Relaxed point defects in Zr5N6 (C2/m)

Each is one defect in a periodic cell, named by the atoms that it adds and removes. Nearby atoms may have rearranged, and its site needn't be the most stable one. Unless it was free, the lattice is the bulk crystal's, which may come from another functional.

One interstitial Zn atom (N36ZnZr30), relaxed in r2SCAN with the lattice free:
67
Lattice="6.5354 4.8492 5.2613 6.5354 -4.8492 5.2613 3.6534 0 -10.4937" pbc="T T T"
Zr 5.47 -0.006 -7.92
N 6.47 -1.622 -6.578
N 3.65 -0.006 -6.627
N 6.47 1.611 -6.578
Zr 4.55 -1.574 -5.21
Zr 7.444 -0.006 -5.178
Zr 4.55 1.563 -5.21
N 8.27 -1.69 -4.01
N 5.609 -0.006 -3.988
N 11.209 -0.006 -3.973
N 8.27 1.679 -4.01
N 11.138 -3.149 -3.879
N 11.138 3.138 -3.879
Zr 9.219 -3.242 -2.683
Zr 9.219 3.231 -2.683
Zr 6.456 -1.632 -2.619
Zr 12.07 -1.557 -2.608
Zr 12.07 1.546 -2.609
Zr 6.456 1.621 -2.619
N 7.454 -3.149 -1.289
N 4.643 -1.698 -1.287
N 1.649 -0.005 -1.263
N 7.312 -0.006 -1.287
N 12.911 -0.006 -1.259
N 4.643 1.687 -1.287
N 7.454 3.138 -1.289
N 10.255 -1.708 -1.247
N 10.255 1.697 -1.247
Zr 2.746 -1.561 -0.078
Zr 2.746 1.55 -0.078
Zr 13.927 -1.558 -0.018
Zr 8.325 -1.538 -0.016
Zr 5.489 -0.005 -0.049
Zr 11.137 -0.006 0.037
Zr 8.325 1.527 -0.016
Zr 13.927 1.547 -0.018
N 6.435 -1.713 1.231
N 12.035 -1.692 1.237
N 15.005 -0.006 1.183
N 6.435 1.702 1.231
N 12.035 1.681 1.237
N 9.214 -3.149 1.257
N 3.709 -0.005 1.323
N 9.345 -0.006 1.253
N 9.214 3.138 1.257
Zr 7.438 -3.264 2.594
Zr 4.701 -1.638 2.586
Zr 10.207 -1.63 2.625
Zr 4.701 1.627 2.586
Zr 10.207 1.619 2.625
Zr 7.438 3.253 2.594
N 5.61 -3.057 3.931
N 5.61 3.046 3.931
N 8.405 -1.681 3.986
N 5.499 -0.005 3.973
N 11.075 -0.006 3.962
N 8.405 1.67 3.986
Zr 12.108 -1.542 5.229
Zr 9.308 -0.005 5.218
Zr 14.9 -0.006 5.196
Zr 12.108 1.531 5.229
Zr 6.557 -1.594 5.269
Zr 6.557 1.583 5.269
N 10.191 -1.716 6.49
N 13.113 -0.006 6.523
N 10.191 1.705 6.49
Zn 12.784 -0.005 10.095
